Relaxed structures: amorphous SiO2/HfO2 with an oxide layer of 75% Ga and 25% Ho

Each slab has the added oxide between SiO2 below and HfO2 above. Learned potentials melted, quenched and relaxed it. DFT then relaxed only its middle, for up to 12 steps.

A slab (Ga6Hf24Ho2O108Si24), relaxed in r2SCAN:
164
Lattice="10.5 0 0 0 10.5 0 0 0 29" pbc="T T F"
O 4.816 9.271 5.445
O 5.303 1.534 5.571
O 2.946 6.941 5.668
O 7.318 10.379 5.656
O 1.127 8.597 5.759
O 5.71 4.229 5.872
Si 5.718 0.02 6.019
O 1.994 0.681 6.088
O 0.053 6.23 6.235
O 5.503 6.865 6.153
Si 4.252 7.87 6.161
O 3.381 3.003 6.419
O 7.854 5.862 6.371
Si 1.434 7.113 6.354
O 9.991 10.393 6.362
O 0.699 2.908 6.529
Si 5.011 2.874 6.453
O 8.59 2.023 6.646
Si 1.025 9.971 6.587
Si 8.499 0.38 6.668
Si 6.28 5.552 6.659
Si 2.096 2.129 6.844
Si 9.253 5.872 7.203
Si 9.8 2.844 7.376
O 5.594 0.103 7.642
O 3.852 8.416 7.628
O 9.397 4.352 7.742
O 5.571 2.79 7.998
O 1.685 7.072 7.973
O 1.512 9.627 8.117
O 8.112 10.235 8.111
O 6.005 5.307 8.26
O 2.183 1.842 8.449
O 9.069 6.907 8.467
Si 2.499 8.381 8.509
O 10.091 1.973 8.712
Si 6.66 10.375 8.824
Si 5.738 3.947 9.137
Si 1.014 2.213 9.48
O 7.299 3.698 9.613
O 6.578 1.242 9.738
O 1.339 3.77 9.827
O 6.575 9.195 9.961
Si 9.167 6.765 10.11
O 2.644 8.334 10.145
O 4.648 3.779 10.269
O 0.136 6.146 10.43
O 1.002 1.18 10.688
O 8.888 8.223 10.743
Si 8.189 4.113 10.867
O 8.085 5.747 10.861
Si 0.608 4.681 10.958
O 9.735 3.803 11.128
Si 7.671 9.183 11.207
Si 7.117 1.42 11.25
O 8.213 0.237 11.369
Ga 4.566 2.58 11.626
Si 2.5 8.525 11.776
O 7.581 2.921 11.895
Si 1.735 1.03 12.106
O 2.488 10.109 12.135
O 5.787 1.28 12.185
O 2.859 2.208 12.224
O 1.501 4.739 12.273
O 1.175 7.894 12.494
O 3.808 7.872 12.501
O 7.077 8.859 12.686
O 4.823 3.727 13.024
O 0.619 1.293 13.225
O 9.294 7.095 13.416
Hf 2.901 4.091 13.525
Si 0.118 7.94 13.747
O 8.517 0.849 13.979
Si 4.184 7.243 13.952
Ho 6.565 2.758 14.124
O 10.355 9.498 14.133
O 3.36 5.875 14.226
O 5.747 6.758 14.151
Ga 7.664 7.004 14.231
Ga 7.224 10.015 14.166
Si 10.098 0.598 14.286
O 6.071 0.74 14.988
O 2.336 3.063 15.084
O 7.545 5.284 15.071
O 0.777 7.378 15.166
O 3.917 8.244 15.197
O 7.65 8.584 15.3
O 10.198 4.331 15.416
O 5.084 3.635 15.581
O 10.494 1.184 15.736
O 7.492 2.683 16.093
Hf 5.68 5.534 16.059
Ga 0.703 2.931 16.274
Ga 0.572 5.771 16.324
Hf 3.449 3.386 16.84
Hf 8.579 4.259 16.787
Ga 0.976 8.482 16.752
Hf 6.331 1.28 16.961
O 1.655 4.474 17.125
O 3.967 5.402 17.099
Hf 4.317 8.614 17.095
O 5.971 7.288 17.248
O 9.866 9.228 17.175
O 5.846 9.818 17.25
O 9.444 6.082 17.341
Hf 7.806 8.957 17.355
O 2.414 9.469 17.394
O 1.867 1.865 17.489
O 6.764 4.894 17.644
O 1.402 6.915 17.611
O 4.582 1.858 17.693
O 9.76 2.927 17.68
O 7.988 0.434 17.863
Ho 10.257 0.835 18.021
Hf 2.786 5.614 18.829
O 3.715 7.672 18.775
O 3.193 3.603 18.962
O 7.933 7.926 18.998
Hf 2.949 1.623 19.215
Hf 6.457 6.327 19.171
Hf 9.921 6.768 19.276
O 1.296 0.38 19.649
O 0.599 8.347 19.627
Hf 2.416 8.997 19.552
O 4.017 10.462 19.651
O 0.937 5.513 19.767
O 8.16 5.53 19.787
O 4.669 5.577 19.77
O 2.746 1.595 21.384
O 6.242 1.591 21.386
O 9.747 1.59 21.39
O 2.748 6.845 21.392
O 6.244 6.841 21.395
O 9.743 6.841 21.395
O 2.741 4.318 21.587
O 6.242 4.317 21.586
O 9.747 4.314 21.586
O 2.742 9.569 21.59
O 6.245 9.564 21.585
O 9.743 9.565 21.581
Hf 0.993 0.181 21.871
Hf 4.495 0.179 21.872
Hf 7.993 0.18 21.871
Hf 0.994 5.429 21.879
Hf 4.493 5.431 21.88
Hf 7.996 5.431 21.877
Hf 2.743 2.842 22.972
Hf 6.242 2.844 22.97
Hf 9.744 2.844 22.973
Hf 2.743 8.095 22.976
Hf 6.245 8.093 22.977
Hf 9.744 8.097 22.974
O 1.001 1.549 23.345
O 4.495 1.549 23.344
O 7.987 1.552 23.342
O 1 6.801 23.348
O 0.992 3.989 23.405
O 4.489 3.989 23.4
O 7.995 3.991 23.397
O 4.494 6.798 23.354
O 7.996 6.801 23.35
O 0.989 9.242 23.399
O 4.495 9.239 23.398
O 7.995 9.242 23.398

A slab (Ga6Hf24Ho2O108Si24), relaxed in r2SCAN:
164
Lattice="10.5 0 0 0 10.5 0 0 0 29" pbc="T T F"
O 3.835 1.949 5.409
O 5.42 7.312 5.407
O 4.566 9.791 5.491
O 7.179 9.641 5.569
O 4.214 4.76 5.655
O 2.009 0.063 5.842
O 2.869 7.014 5.946
O 0.617 8.298 5.899
O 9.753 10.49 5.9
O 0.619 5.64 6.035
Si 5.799 8.831 5.973
Si 3.579 0.453 6.051
Si 4.319 6.324 6.151
O 7.817 1.751 6.258
Si 3.627 3.347 6.254
Si 8.202 0.136 6.381
O 2.006 3.444 6.432
Si 0.658 9.84 6.396
O 9.778 3.491 6.542
Si 1.352 7.005 6.495
Si 0.667 4.243 6.865
Si 8.435 2.931 7.242
O 3.978 0.544 7.63
O 5.976 8.555 7.566
O 4.425 3.103 7.65
O 7.401 4.099 7.765
O 4.625 6.351 7.753
O 0.725 9.852 8.006
O 8.092 10.269 7.975
O 1.272 7.04 8.128
O 9.251 6.096 8.197
Si 4.677 1.736 8.488
O 0.771 4.534 8.463
O 8.822 2.155 8.609
Si 5.634 7.336 8.579
O 6.238 1.427 8.812
Si 7.986 5.248 8.772
Si 0.248 6.017 8.871
Si 7.788 0.97 9.024
O 6.863 6.361 9.029
O 2.705 8.824 9.24
Si 1.302 9.638 9.468
O 4.096 2.028 9.967
O 5.128 7.976 9.953
O 1.713 0.525 10.221
O 8.47 4.612 10.198
O 7.993 0.51 10.53
O 0.067 6.133 10.466
Si 3.673 8.495 10.469
O 0.325 8.9 10.536
O 2.978 4.021 11.269
Si 9.413 5.346 11.323
O 3.083 7.274 11.328
O 3.815 9.854 11.33
Si 3.937 2.722 11.428
Si 2.499 0.286 11.636
O 7.157 8.787 11.695
Ga 6.722 7.106 11.79
Si 7.85 10.231 11.956
O 8.324 6.228 12.181
Si 0.189 9.105 12.191
O 3.012 1.645 12.289
O 5.265 2.913 12.317
O 10.311 4.474 12.382
O 5.305 6.235 12.353
Ga 1.774 4.385 12.539
O 9.365 9.992 12.477
O 1.509 9.997 12.641
Si 3.841 6.874 12.718
O 7.013 0.554 13.029
O 0.14 7.758 13.018
O 2.799 5.782 13.407
O 4.001 8.153 13.633
Ga 5.971 1.875 13.668
O 1.526 3.202 13.919
Ho 9.217 6.771 14.275
Ga 10.181 3.806 14.404
O 9.669 2.056 14.547
O 4.517 1.281 14.673
O 0.355 5.524 14.856
O 7.095 2.542 15.036
O 8.544 4.75 15.087
Ga 2.047 6.063 15.128
Hf 2.963 2.435 15.208
Ho 3.75 9.462 15.235
O 5.592 4.94 15.492
Si 8.466 1.74 15.554
O 2.147 0.787 15.775
O 2.311 7.735 15.822
O 8.281 7.825 15.803
O 2.597 4.456 15.909
O 5.368 7.799 16.001
O 8.063 0.355 16.248
Si 5.185 6.229 16.334
Hf 7.315 4.189 16.532
O 8.782 2.692 16.915
O 3.387 2.551 17.348
O 3.892 6.105 17.337
Hf 7.167 8.093 17.293
O 6.447 6.087 17.504
O 3.37 9.629 17.457
O 6.253 2.607 17.62
O 0.868 2.662 17.63
O 6.138 9.815 17.632
O 1.026 6.136 17.712
O 0.804 9.619 17.656
Hf 2.06 0.853 17.861
Ga 7.122 0.926 17.852
Hf 2.111 4.315 17.863
Hf 2.07 7.971 17.855
O 8.776 4.671 18.386
O 8.799 7.972 18.594
Hf 9.764 2.765 18.809
O 8.722 0.876 18.887
Hf 4.77 2.656 19.035
Hf 9.975 6.158 19.052
Hf 4.681 9.634 19.085
Hf 9.932 9.699 19.102
Hf 4.892 6.098 19.165
O 3.506 0.894 19.274
O 3.484 4.386 19.26
O 3.488 7.835 19.266
O 0.693 0.894 19.508
O 0.593 4.385 19.524
O 6.016 7.875 19.468
O 5.993 0.916 19.561
O 5.955 4.404 19.591
O 0.683 7.922 19.558
O 10.037 2.645 21.185
O 4.783 2.661 21.184
O 10.041 6.148 21.186
O 4.786 6.151 21.184
O 4.785 9.649 21.177
O 10.034 9.654 21.18
O 2.062 2.655 21.384
O 7.311 2.655 21.379
O 7.316 6.149 21.373
O 2.065 6.152 21.38
O 2.062 9.654 21.372
O 7.308 9.65 21.383
Hf 0.946 0.903 21.666
Hf 6.199 0.903 21.666
Hf 0.949 4.403 21.671
Hf 6.195 4.403 21.669
Hf 0.949 7.904 21.664
Hf 6.198 7.898 21.665
Hf 3.533 2.655 22.77
Hf 8.783 2.65 22.767
Hf 8.782 6.149 22.767
Hf 3.534 6.154 22.769
Hf 8.785 9.65 22.765
Hf 3.532 9.653 22.76
O 4.825 0.905 23.132
O 10.076 0.898 23.139
O 4.827 4.406 23.144
O 10.075 4.399 23.141
O 4.826 7.903 23.136
O 10.076 7.905 23.133
O 2.385 0.901 23.191
O 7.636 0.904 23.193
O 2.385 4.406 23.201
O 7.635 4.403 23.195
O 2.385 7.907 23.19
O 7.636 7.896 23.193

A slab (Ga6Hf24Ho2O108Si24), relaxed in r2SCAN:
164
Lattice="10.5 0 0 0 10.5 0 0 0 29" pbc="T T F"
O 3.696 0.195 5.365
O 1.957 2.213 5.402
O 0.95 10.071 5.451
O 6.264 9.827 5.565
O 7.103 7.134 5.738
O 8.821 9.131 5.748
Si 2.177 0.62 5.825
O 6.562 4.452 5.833
O 9.173 5.46 5.828
O 1.336 4.87 5.919
O 0.394 7.495 6.08
Si 5.102 0.3 6.221
O 3.919 3.954 6.177
Si 7.304 8.705 6.193
Si 10.387 9.056 6.236
O 5.554 1.892 6.341
Si 2.313 3.588 6.269
Si 7.601 5.665 6.275
Si 0.138 5.901 6.429
Si 5.445 3.518 6.635
O 2.238 0.575 7.433
O 4.855 10.169 7.705
O 2.057 3.175 7.816
O 6.982 8.707 7.806
O 10.259 9.547 7.778
O 7.612 5.646 7.897
O 0.058 5.784 8.044
O 5.776 3.847 8.225
Si 1.889 1.726 8.501
O 4.657 7.613 8.61
Si 5.565 8.991 8.571
O 0.335 1.472 8.897
O 2.021 7.324 8.906
Si 6.919 4.729 9.029
Si 10.296 10.442 9.107
Si 0.866 6.276 9.356
O 2.958 1.458 9.677
O 8.012 3.735 9.691
Si 3.4 7.697 9.672
O 8.873 0.136 9.907
O 6.018 9.376 10.066
O 0.796 9.69 10.108
O 6.182 5.582 10.197
O 3.343 9.237 10.249
O 1.608 5.146 10.28
O 10.278 6.976 10.355
Si 3.223 0.287 10.757
O 3.617 6.624 10.876
Si 8.469 3.625 11.247
Si 2.755 5.34 11.445
O 4.652 0.611 11.471
Si 8.674 0.562 11.475
O 9.658 4.695 11.515
Si 5.839 9.997 11.538
O 8.91 2.16 11.646
Si 9.521 6.305 11.609
Si 6.705 5.688 11.726
O 7.969 6.725 11.679
O 2.152 0.633 11.949
O 3.429 3.973 11.887
Ga 0.796 9.84 11.904
O 7.173 0.256 11.972
O 7.225 4.202 12.139
O 9.681 10.324 12.486
O 5.467 8.865 12.622
O 2.139 5.932 12.888
O 5.752 6.239 12.883
O 1.636 8.604 12.902
O 10.161 6.833 13.002
Ho 2.681 2.427 13.175
O 0.788 3.268 13.448
Si 1.205 7.163 13.37
Si 5.502 7.655 13.679
O 3.513 0.66 14.522
O 4.19 7.389 14.515
O 6.436 2.847 14.627
O 6.794 7.889 14.71
O 8.769 5.007 14.964
O 1.289 7.029 15.007
Hf 10.487 3.771 15.067
O 3.64 3.277 15.264
Ga 7.941 6.604 15.358
Hf 5.103 1.681 15.466
Ho 3.158 5.872 15.541
O 5.995 10.421 15.513
O 9.031 0.166 15.749
O 0.939 1.874 15.728
Ga 2.956 10.024 15.832
O 8.995 7.987 15.911
Hf 7.382 3.766 16.07
O 1.459 4.46 16.123
O 0.977 9.81 16.051
Si 10.478 0.642 16.235
Ga 0.296 8.035 16.176
Hf 7.473 9.505 16.295
O 9.139 2.813 16.398
O 6.803 5.689 16.634
Ga 2.454 2.851 16.663
O 3.248 8.488 16.768
O 3.349 0.949 17.115
O 6.019 2.54 17.11
O 3.641 5.984 17.662
O 0.405 7.26 17.775
O 10.365 0.957 17.854
O 6.977 8.053 17.95
O 7.128 0.269 18.026
Ga 9.569 2.788 18.295
O 7.908 4.046 18.268
O 3.018 3.24 18.384
O 0.219 4.118 18.612
Hf 3.442 7.914 18.622
Hf 6.887 5.937 18.717
Hf 6.716 2.47 18.961
Hf 3.431 0.599 19.13
O 2.028 9.342 19.119
O 4.707 9.437 19.132
O 5.612 4.263 19.244
Hf 0.078 5.939 19.154
Hf 3.705 4.832 19.265
Hf 6.965 9.427 19.385
Hf 0.238 10.206 19.389
O 8.649 6.456 19.629
O 5.136 6.768 19.649
O 8.963 9.349 19.557
O 8.627 1.913 19.667
O 2.008 6.499 19.723
O 1.637 1.285 19.788
O 5.124 1.553 19.757
O 3.472 0.192 21.343
O 6.977 0.192 21.343
O 10.475 0.192 21.344
O 3.48 5.443 21.343
O 6.981 5.442 21.34
O 10.477 5.441 21.342
O 3.481 2.719 21.543
O 6.982 2.721 21.54
O 10.48 2.72 21.541
O 3.479 7.971 21.538
O 6.978 7.97 21.535
O 10.48 7.969 21.538
Hf 1.729 1.608 21.829
Hf 5.232 1.609 21.828
Hf 8.73 1.607 21.829
Hf 1.73 6.859 21.825
Hf 5.229 6.858 21.823
Hf 8.729 6.858 21.822
Hf 3.481 4.194 22.93
Hf 6.982 4.197 22.928
Hf 10.48 4.194 22.93
Hf 3.478 9.445 22.928
Hf 6.978 9.442 22.927
Hf 10.477 9.444 22.928
O 1.726 0.239 23.302
O 5.226 0.24 23.3
O 8.727 0.24 23.304
O 1.73 5.489 23.298
O 5.232 5.49 23.297
O 8.729 5.493 23.301
O 1.728 8.299 23.35
O 8.726 8.299 23.347
O 1.729 3.047 23.357
O 5.233 3.05 23.354
O 8.73 3.051 23.354
O 5.229 8.298 23.351

A slab (Ga6Hf24Ho2O108Si24), relaxed in r2SCAN:
164
Lattice="10.5 0 0 0 10.5 0 0 0 29" pbc="T T F"
O 8.274 3.358 5.341
O 6.327 1.685 5.423
O 5.627 4.313 5.657
O 10.084 5.055 5.75
O 4.597 10.316 5.782
O 1.891 0.118 5.881
Si 6.782 3.162 5.913
O 0.167 2.249 6.056
Si 9.652 3.538 6.197
O 1.067 7.062 6.203
O 9.02 7.674 6.223
O 9.786 10.264 6.182
O 7.184 9.766 6.285
Si 5.993 0.391 6.35
O 3.271 8.268 6.422
O 3.303 5.57 6.498
Si 3.222 9.884 6.503
Si 0.534 0.724 6.585
Si 10.114 6.482 6.561
Si 8.67 9.215 6.713
Si 4.653 4.762 6.922
Si 2.508 6.942 6.915
O 6.888 3.154 7.541
O 4.352 3.371 7.759
O 9.363 3.619 7.78
O 5.704 0.952 7.874
O 5.41 5.811 7.888
O 3.261 10.345 8.055
O 0.81 0.624 8.214
O 9.987 6.098 8.153
Si 5.638 2.513 8.347
O 8.748 9.251 8.335
O 2.224 7.022 8.507
Si 9.175 4.836 8.819
O 6.569 7.898 8.832
Si 2.168 0.381 9.104
O 7.698 5.417 9.083
Si 6.348 6.304 9.088
Si 7.794 8.745 9.574
O 2.404 1.812 9.841
O 5.767 2.842 9.889
O 9.867 4.26 10.131
Si 2.068 6.891 10.059
O 2.211 9.867 10.399
O 1.827 5.372 10.532
O 5.692 6.108 10.538
O 0.764 7.722 10.527
O 7.171 9.922 10.537
O 3.405 7.575 10.63
O 8.691 7.78 10.553
Si 0.507 4.667 11.177
Si 3.303 9.034 11.299
O 4.698 9.805 11.329
Si 2.375 2.316 11.381
Si 5.406 2.894 11.465
Si 9.997 7.446 11.465
O 3.799 3.013 11.66
O 1.131 3.296 11.739
Si 6.157 10.375 11.749
O 6.006 1.481 11.974
O 10.195 5.847 12.027
Si 5.898 5.826 12.126
O 5.974 4.183 12.232
O 2.305 1.097 12.471
O 7.22 6.421 12.763
O 4.598 6.486 12.873
O 10.043 8.177 12.881
O 2.84 8.645 12.855
O 9.518 0.519 13.047
O 6.58 9.835 13.219
Ho 0.761 10.056 13.516
Si 3.719 7.486 13.805
Ga 8.224 10.307 13.964
Ga 3.007 1.614 14.112
Ho 8.827 6.508 14.065
O 0.902 3.807 14.534
O 2.662 6.535 14.576
O 3.595 3.253 14.663
O 8.773 4.459 14.718
O 4.592 8.375 14.801
O 8.3 8.582 14.877
O 1.669 0.846 15.019
O 4.432 0.829 14.988
Hf 2.379 4.716 15.355
O 7.464 0.449 15.531
O 6.325 2.975 15.511
Hf 5.674 9.878 15.546
O 10.458 9.851 15.668
Ga 10.06 3.678 15.785
Ga 7.275 4.504 15.791
O 10.324 7.228 15.898
Si 9.495 8.635 15.976
O 7.31 6.293 16.137
O 9.708 1.968 16.456
Hf 4.448 2.472 16.473
Ga 0.792 1.015 16.64
O 0.844 4.823 16.944
Hf 7.51 1.852 17.037
O 3.542 4.301 16.999
O 5.559 0.727 17.18
O 2.251 2.153 17.327
O 8.359 3.82 17.257
O 5.857 8.752 17.375
O 8.822 8.645 17.457
O 2.286 8.275 17.605
O 5.851 3.032 17.824
Hf 0.651 6.827 17.782
Hf 7.161 7.133 17.975
O 5.189 6.215 18.178
O 0.467 0.157 18.365
O 9.429 6.253 18.45
Ga 3.617 7.087 18.35
O 7.711 0.548 18.645
Hf 2.125 3.811 18.607
O 2.234 5.911 18.744
Hf 5.64 10.024 18.95
O 3.795 0.329 19.04
Hf 8.96 4.416 19.145
Hf 2.205 9.705 19.096
Hf 9.197 9.74 19.132
Hf 5.641 4.406 19.176
O 7.253 5.678 19.329
O 0.286 3.433 19.464
O 0.359 8.378 19.538
O 3.838 3.45 19.606
O 3.957 8.402 19.598
O 7.38 8.582 19.563
O 7.399 3.217 19.688
O 2.118 4.44 21.234
O 5.62 4.444 21.235
O 9.111 4.444 21.236
O 2.118 9.689 21.229
O 5.619 9.692 21.231
O 9.11 9.693 21.231
O 2.121 1.913 21.425
O 5.623 1.916 21.431
O 9.121 1.917 21.428
O 2.12 7.163 21.427
O 5.621 7.165 21.431
O 9.119 7.166 21.429
Hf 0.371 3.029 21.717
Hf 3.871 3.029 21.716
Hf 7.371 3.033 21.72
Hf 0.371 8.277 21.713
Hf 3.872 8.278 21.714
Hf 7.37 8.283 21.717
Hf 2.121 0.441 22.812
Hf 5.622 0.443 22.816
Hf 9.12 0.444 22.815
Hf 2.121 5.692 22.817
Hf 5.622 5.693 22.82
Hf 9.119 5.694 22.82
O 0.372 1.589 23.241
O 3.87 1.588 23.242
O 7.372 1.59 23.243
O 0.369 4.398 23.188
O 3.871 4.398 23.19
O 7.368 4.4 23.198
O 0.371 6.84 23.242
O 3.87 6.84 23.244
O 7.372 6.842 23.245
O 0.368 9.648 23.182
O 3.87 9.647 23.185
O 7.369 9.649 23.192

A slab (Ga6Hf24Ho2O108Si24), relaxed in r2SCAN:
164
Lattice="10.5 0 0 0 10.5 0 0 0 29" pbc="T T F"
O 10.432 10.447 5.155
O 2.629 0.649 5.256
O 0.204 5.222 5.253
O 7.85 9.579 5.278
O 0.784 2.546 5.433
O 2.8 4.302 5.372
O 8.093 5.905 5.444
O 5.471 4.987 5.484
O 6.049 7.687 5.637
O 9.876 7.841 5.606
Si 1.084 0.961 5.736
O 5.212 10.276 5.652
Si 1.238 4.073 5.834
Si 9.383 9.387 5.848
O 4.524 2.376 5.968
Si 6.55 6.152 5.951
Si 9.622 6.257 5.953
Si 6.425 9.243 6.036
Si 4.026 0.804 6.124
Si 4.257 4.004 6.068
O 1.032 0.646 7.324
O 1.184 4.244 7.446
O 6.723 6.075 7.545
O 9.28 9.691 7.453
O 4.113 4.438 7.625
O 9.85 6.064 7.572
O 6.734 9.429 7.638
O 3.598 0.367 7.658
Si 2.177 0.593 8.446
Si 8.024 10.09 8.402
O 7.815 1.216 8.492
Si 0.467 5.274 8.466
Ga 3.914 2.998 8.661
O 7.861 4.024 8.683
O 5.628 2.714 8.771
Si 7.199 5.497 8.952
O 2.477 2.072 9.115
O 1.389 6.436 9.089
Si 7.183 2.592 9.154
O 1.844 10.002 9.574
O 10.493 4.334 9.715
O 8.132 6.65 9.673
O 8.066 9.346 9.838
O 5.963 5.252 9.992
O 3.762 6.639 10.069
Si 2.217 6.557 10.467
Si 7.64 7.949 10.555
O 7.594 2.599 10.754
O 6.038 7.735 10.772
Si 5.152 6.368 10.859
Si 0.682 4.012 11.147
Si 2.251 9.521 11.071
O 1.815 7.942 11.238
O 1.921 5.12 11.284
O 3.845 9.681 11.281
O 1.037 2.449 11.419
O 6.203 0.287 12.021
O 9.47 0.742 12.003
Ga 8.221 3.901 12.04
O 8.299 8.043 12.045
Ga 7.716 1.266 12.235
O 1.467 10.42 12.207
O 10.099 4.311 12.322
O 7.704 5.569 12.291
O 4.741 5.851 12.323
Si 0.438 1.237 12.399
Si 4.871 10.042 12.518
O 4.12 2.794 12.929
Si 8.25 6.824 13.122
Ga 3.885 4.586 13.23
O 7.919 2.722 13.328
O 5.211 8.698 13.369
O 3.853 0.303 13.58
O 9.742 6.772 13.813
O 0.578 1.849 13.939
O 2.345 4.881 14.237
Si 4.798 2.421 14.364
O 7.172 6.947 14.358
Ho 0.216 4.022 14.473
O 6.041 1.43 14.628
O 5.335 3.993 14.648
O 1.996 7.779 14.62
O 0.38 9.829 14.681
Hf 2.544 9.822 14.689
Ga 0.138 8.034 14.757
Hf 5.744 8.246 15.184
O 8.612 1.241 15.403
O 8.577 4.824 15.358
O 4.637 6.404 15.438
O 3.75 2.208 15.586
Hf 6.567 5.204 15.603
O 6.963 9.708 15.621
Si 7.09 0.808 15.699
Hf 2.709 6.144 15.829
Hf 10.445 0.879 15.909
O 4.005 9.184 15.896
O 0.59 5.415 16.228
Ga 9.298 6.134 16.394
O 2.022 0.277 16.453
O 0.802 2.705 16.517
O 9.869 7.851 16.468
O 6.743 6.955 16.85
O 6.732 1.345 17.184
Hf 2.823 2.139 17.249
O 2.711 4.433 17.198
O 2.242 7.625 17.255
O 6.779 4.295 17.359
O 9.817 0.243 17.741
Hf 3.346 9.219 17.851
Hf 0.584 4.268 18.028
O 3.9 0.613 18.234
O 9.42 5.607 18.228
O 5.22 8.543 18.209
O 4.606 6.107 18.286
Si 5.908 7.064 18.264
Ho 0.46 7.805 18.428
O 4.475 2.988 18.519
O 9.444 3.023 18.54
Hf 5.693 1.372 18.833
Hf 7.872 4.313 18.909
O 1.829 2.957 19.103
Hf 3.606 4.665 19.058
O 1.544 5.87 19.126
Hf 8.872 1.123 19.152
O 1.651 9.488 19.162
O 6.981 6.339 19.344
O 7.225 10.398 19.377
O 7.221 2.494 19.661
O 10.328 0.955 20.71
O 5.128 4.769 20.713
O 5.293 8.058 20.743
O 0.076 4.447 20.843
O 0.018 7.88 20.798
O 2.543 8.005 20.906
O 5.355 1.04 20.963
O 2.62 4.543 20.965
O 2.56 0.887 21.051
Hf 1.72 2.751 21.193
Hf 1.513 6.206 21.212
Hf 6.547 9.7 21.199
O 7.815 4.244 21.255
Hf 1.432 9.702 21.276
Hf 6.756 6.07 21.382
O 7.791 8.096 21.426
O 7.866 0.612 21.851
Hf 6.667 2.549 22.341
Hf 4.03 7.978 22.32
Hf 9.394 4.43 22.439
Hf 4.15 4.679 22.474
Hf 9.452 7.771 22.477
Hf 4.082 0.792 22.573
Hf 9.627 1.092 22.572
O 3.306 2.756 22.643
O 0.391 2.755 22.718
O 0.2 6.182 22.781
O 2.887 6.296 22.81
O 5.379 6.508 22.756
O 5.325 9.515 22.769
O 8.26 6.122 22.9
O 2.776 9.639 22.882
O 10.299 9.666 22.925
O 8.478 2.702 23.281
O 5.838 4.035 23.261
O 5.608 1.482 23.581

A slab (Ga6Hf24Ho2O108Si24), relaxed in r2SCAN:
164
Lattice="10.5 0 0 0 10.5 0 0 0 29" pbc="T T F"
O 8.019 7.15 5.281
O 6.321 9.27 5.386
O 5.318 6.712 5.532
O 8.17 0.663 5.736
O 4.869 4.063 5.673
O 5.598 1.404 5.908
O 0.346 6.641 5.928
Si 6.573 7.713 5.859
O 3.066 2.214 6.086
Si 6.651 0.181 6.173
O 2.818 5.676 6.179
O 0.367 1.914 6.324
Si 4.449 5.534 6.273
Si 9.285 6.987 6.319
Si 4.62 2.615 6.406
O 8.524 3.012 6.505
Si 9.27 1.555 6.601
O 1.88 10.378 6.651
Si 1.857 1.486 6.883
Si 1.638 6.504 6.93
O 9.398 8.479 6.972
O 8.886 5.684 7.202
O 2.342 7.92 7.25
O 6.735 7.722 7.478
Si 8.494 4.187 7.618
O 6.513 10.289 7.771
O 9.37 0.597 7.924
O 4.791 5.529 7.869
Si 1.972 9.331 7.885
O 4.869 2.918 8.007
Si 9.541 9.507 8.228
O 7.057 4.287 8.318
O 1.124 5.967 8.396
O 2.27 1.735 8.471
O 9.59 3.572 8.646
Si 6.81 8.898 8.588
Si 5.484 4.293 8.663
O 0.569 9.319 8.721
O 3.149 9.835 8.876
Si 0.203 4.784 9.287
O 8.35 9.098 9.259
Si 2.992 0.815 9.602
O 5.829 8.54 9.778
O 1.243 3.94 10.123
O 5.109 4.08 10.227
O 4.28 1.509 10.269
O 9.686 5.624 10.314
O 1.877 0.749 10.813
O 8.162 1.011 11.127
Si 4.75 2.796 11.217
Ga 8.745 9.832 11.242
Si 6.033 8.327 11.383
O 10.475 9.323 11.428
O 8.496 3.6 11.511
Si 9.183 5.039 11.758
O 5.882 6.75 11.842
O 7.561 8.663 11.77
Ho 1.427 2.934 11.93
Si 1.029 10.409 11.949
O 6.129 2.441 11.997
Si 7.741 2.251 12.063
O 4.979 9.239 12.172
O 3.545 3.066 12.277
O 0.134 1.134 12.521
O 0.085 4.805 12.637
O 8.249 5.97 12.696
O 2.109 9.98 13.063
Si 6.742 6.423 13.207
O 8.251 2.075 13.612
Ga 5.29 8.96 13.939
O 6.081 5.258 14.135
O 6.686 7.769 14.114
O 1.125 2.625 14.229
O 0.575 7.634 14.309
Hf 0.636 5.67 14.365
Hf 9.884 1.436 14.46
Si 2.716 9.99 14.587
O 2.406 4.978 14.819
O 3.688 8.742 14.8
O 9.44 9.89 14.823
O 3.49 0.912 14.946
O 6.13 10.178 14.99
Hf 2.889 3.041 15.07
Si 0.127 8.838 15.304
O 9.622 5.372 15.537
O 1.379 9.872 15.536
O 4.994 3.017 15.63
Ga 5.361 1.085 15.875
Hf 5.798 4.859 16.035
O 9.919 2.148 16.267
Ho 7.645 9.21 16.296
O 7.297 6.765 16.353
Si 8.441 5.677 16.601
O 9.992 8.133 16.624
O 6.969 1.056 16.823
O 7.506 4.323 16.843
O 2.523 2.872 16.949
O 4.584 5.484 17.638
O 4.601 0.352 17.684
O 9.033 10.424 17.822
O 1.598 5.867 17.955
O 9.2 5.915 18.038
Hf 10.071 1.652 18.099
Ga 0.233 7.22 18.108
O 1.468 0.788 18.233
Ga 3.223 6.867 18.325
O 1.924 8.302 18.303
Hf 3.292 1.765 18.383
Ga 6.842 1.758 18.458
O 6.978 8.889 18.513
O 5.331 2.788 18.651
O 8.341 2.635 18.968
O 0.125 3.372 19.042
O 4.457 8 18.988
Hf 5.184 9.688 19.293
Hf 8.746 4.531 19.514
Hf 1.559 4.583 19.547
Hf 4.951 4.554 19.483
O 10.178 8.366 19.5
Hf 8.569 9.567 19.523
Hf 1.409 9.76 19.54
O 3.128 3.277 19.692
O 6.835 5.243 19.91
O 3.316 0.23 19.971
O 6.828 0.499 19.96
O 3.321 5.798 20.012
O 10.22 0.434 20.053
O 10.374 5.644 20.148
O 1.567 4.478 21.667
O 5.062 4.479 21.669
O 8.572 4.482 21.669
O 1.562 9.729 21.661
O 5.072 9.73 21.663
O 8.567 9.731 21.662
O 1.571 1.757 21.85
O 5.065 1.758 21.855
O 8.568 1.757 21.855
O 1.568 7.003 21.859
O 5.067 7.005 21.857
O 8.565 7.006 21.858
Hf 3.317 0.64 22.14
Hf 6.817 0.64 22.143
Hf 10.319 0.638 22.142
Hf 6.816 5.89 22.149
Hf 3.317 5.886 22.152
Hf 10.316 5.887 22.152
Hf 1.569 3.222 23.248
Hf 5.066 3.223 23.25
Hf 8.57 3.223 23.248
Hf 1.567 8.473 23.246
Hf 5.068 8.474 23.246
Hf 8.567 8.477 23.247
O 3.313 4.513 23.625
O 6.817 4.516 23.62
O 10.322 4.515 23.626
O 3.315 9.764 23.608
O 6.819 9.769 23.618
O 10.316 9.767 23.617
O 3.317 2.07 23.675
O 6.817 2.076 23.671
O 10.321 2.073 23.668
O 3.319 7.323 23.678
O 6.815 7.326 23.675
O 10.315 7.325 23.674
